Relaxed structures: Fm-3m Au(110) on Cmcm Nb2B3(010)

5 cells of Au(110) on 6 of Nb2B3(010), with [1-1-1] along [102]; the film is strained by +4.4% and −0.8% in the plane and −2.0% along its normal. The learned potential PET-MAD placed the film on the substrate, for up to three pairs of terminations. DFT then relaxed up to 6 Å on each side of the interface, with the rest of the substrate held and the rest of the film rigid, and the same atoms of each slab alone.

The interface (Au40B72Nb48), relaxed in r2SCAN+rVV10:
160
Lattice="6.2466 3.3017 0 -6.2466 6.6035 0 0 0 43.2" pbc="T T F"
Nb 0.782 1.65 6.932
Nb -2.341 4.951 6.932
Nb 0.782 4.951 6.932
Nb 3.905 4.951 6.932
Nb -2.341 8.253 6.932
Nb 0.782 8.253 6.932
B -0.78 3.297 7.631
B 2.344 3.297 7.631
B 5.467 3.297 7.631
B -3.903 6.599 7.631
B -0.78 6.599 7.631
B 2.343 6.599 7.631
B -2.342 3.3 8.572
B 0.781 3.3 8.572
B 3.905 3.3 8.572
B -5.465 6.601 8.572
B -2.342 6.601 8.572
B 0.781 6.601 8.572
Nb -0.781 1.649 9.488
Nb 2.342 1.649 9.488
Nb -3.905 4.951 9.488
Nb -0.781 4.951 9.488
Nb 2.342 4.951 9.488
Nb -0.781 8.253 9.488
B -2.343 3.3 10.37
B 0.78 3.3 10.37
B 3.903 3.3 10.37
B -5.467 6.602 10.37
B -2.343 6.601 10.37
B 0.78 6.602 10.37
B -0.782 3.3 11.266
B 2.342 3.3 11.266
B 5.465 3.3 11.266
B -3.905 6.602 11.266
B -0.782 6.602 11.266
B 2.342 6.602 11.266
Nb 0.781 1.651 12.142
Nb -2.343 4.953 12.142
Nb 0.781 4.953 12.142
Nb 3.904 4.953 12.142
Nb -2.343 8.254 12.142
Nb 0.781 8.254 12.142
B -0.781 3.302 13.052
B 2.342 3.302 13.052
B 5.466 3.302 13.052
B -3.904 6.604 13.052
B -0.781 6.604 13.052
B 2.342 6.604 13.052
B -2.343 3.302 14.016
B 0.781 3.302 14.016
B 3.904 3.302 14.016
B -5.466 6.604 14.016
B -2.343 6.604 14.016
B 0.781 6.604 14.016
Nb -0.781 1.651 14.743
Nb 2.342 1.651 14.743
Nb -3.904 4.953 14.743
Nb -0.781 4.953 14.743
Nb 2.342 4.953 14.743
Nb -0.781 8.254 14.743
Nb -2.343 3.302 16.593
Nb 0.781 3.302 16.593
Nb 3.904 3.302 16.593
Nb -5.466 6.604 16.593
Nb -2.343 6.604 16.593
Nb 0.781 6.604 16.593
B -0.781 1.651 17.32
B 2.342 1.651 17.32
B -3.904 4.953 17.32
B -0.781 4.953 17.32
B 2.342 4.953 17.32
B -0.781 8.254 17.32
B 0.781 1.651 18.283
B -2.343 4.953 18.283
B 0.781 4.953 18.283
B 3.904 4.953 18.283
B -2.343 8.254 18.283
B 0.781 8.254 18.283
Nb -0.781 3.302 19.193
Nb 2.342 3.302 19.193
Nb 5.466 3.302 19.193
Nb -3.904 6.604 19.193
Nb -0.781 6.604 19.193
Nb 2.342 6.604 19.193
B 0.78 1.653 20.094
B -2.34 4.951 20.093
B 0.782 4.952 20.092
B 3.904 4.95 20.097
B -2.343 8.258 20.093
B 0.781 8.253 20.087
B -0.784 1.649 20.989
B 2.344 1.654 20.983
B -3.901 4.951 20.976
B -0.779 4.954 20.982
B 2.345 4.951 20.988
B -0.783 8.257 20.982
Nb -2.342 3.299 21.89
Nb 0.778 3.305 21.885
Nb 3.903 3.305 21.906
Nb -5.466 6.602 21.876
Nb -2.338 6.607 21.884
Nb 0.782 6.602 21.879
B -0.789 1.649 22.841
B 2.34 1.65 22.817
B -3.894 4.949 22.801
B 2.344 4.95 22.842
B -0.775 4.96 22.826
B -0.78 8.259 22.818
B 0.77 1.651 23.681
B 3.904 4.944 23.73
B -2.326 4.957 23.679
B 0.778 4.965 23.691
B 0.792 8.241 23.667
B -2.345 8.266 23.705
Nb -0.748 3.315 24.519
Nb 2.255 3.28 24.5
Nb 5.55 3.28 24.505
Nb -3.932 6.587 24.471
Nb -0.759 6.629 24.489
Nb 2.342 6.63 24.481
Au 3.906 4.783 26.199
Au -2.426 8.279 26.234
Au -2.415 5.08 26.296
Au 0.838 5.179 26.34
Au 0.875 8.223 26.423
Au 1.009 1.234 26.604
Au -0.639 3.231 27.417
Au 2.682 6.489 27.968
Au -1.063 6.76 28.002
Au 5.302 3.1 28.093
Au 2.327 3.39 28.068
Au -3.702 7.332 29.016
Au 1.14 8.18 29.319
Au 0.138 4.856 29.432
Au -1.628 2.007 29.556
Au -2.473 5.098 30.495
Au -1.393 7.767 30.631
Au 0.061 0.338 30.743
Au 1.41 2.852 30.656
Au 2.333 5.87 30.761
Au -1.252 2.808 32.154
Au 3.745 3.469 32.154
Au -0.003 5.45 32.154
Au -3.751 7.431 32.154
Au 1.246 8.091 32.154
Au -0.003 0.496 33.517
Au 1.246 3.137 33.517
Au -2.502 5.119 33.517
Au 2.495 5.779 33.517
Au -1.253 7.76 33.517
Au -1.25 2.802 35.111
Au 3.747 3.463 35.111
Au -0.001 5.444 35.111
Au -3.748 7.425 35.111
Au 1.249 8.085 35.111
Au 0.001 0.49 36.294
Au 1.25 3.132 36.294
Au -2.498 5.113 36.294
Au 2.499 5.773 36.294
Au -1.249 7.754 36.294

The strained slab of Fm-3m Au(110) alone (Au40), relaxed in r2SCAN+rVV10:
40
Lattice="6.2466 3.3017 0 -6.2466 6.6035 0 0 0 23.04" pbc="T T F"
Au -1.232 2.757 6.645
Au 3.765 3.417 6.645
Au 0.017 5.398 6.645
Au -3.731 7.379 6.645
Au 1.267 8.04 6.645
Au 0.016 0.445 7.831
Au 1.265 3.087 7.831
Au -2.483 5.068 7.831
Au 2.515 5.728 7.831
Au -1.233 7.709 7.831
Au -1.237 2.757 9.424
Au 3.761 3.417 9.424
Au 0.013 5.398 9.424
Au -3.735 7.379 9.424
Au 1.262 8.04 9.424
Au 0.013 0.447 10.779
Au 1.262 3.088 10.779
Au -2.486 5.069 10.779
Au 2.511 5.729 10.779
Au -1.237 7.711 10.779
Au -1.238 2.758 12.254
Au 3.76 3.418 12.254
Au 0.012 5.399 12.254
Au -3.736 7.38 12.254
Au 1.261 8.04 12.254
Au 0.011 0.445 13.618
Au 1.261 3.087 13.618
Au -2.487 5.068 13.618
Au 2.51 5.728 13.618
Au -1.238 7.709 13.618
Au -1.235 2.752 15.212
Au 3.762 3.412 15.212
Au 0.014 5.393 15.212
Au -3.734 7.374 15.212
Au 1.264 8.034 15.212
Au 0.016 0.44 16.395
Au 1.265 3.081 16.395
Au -2.483 5.062 16.395
Au 2.514 5.723 16.395
Au -1.234 7.704 16.395
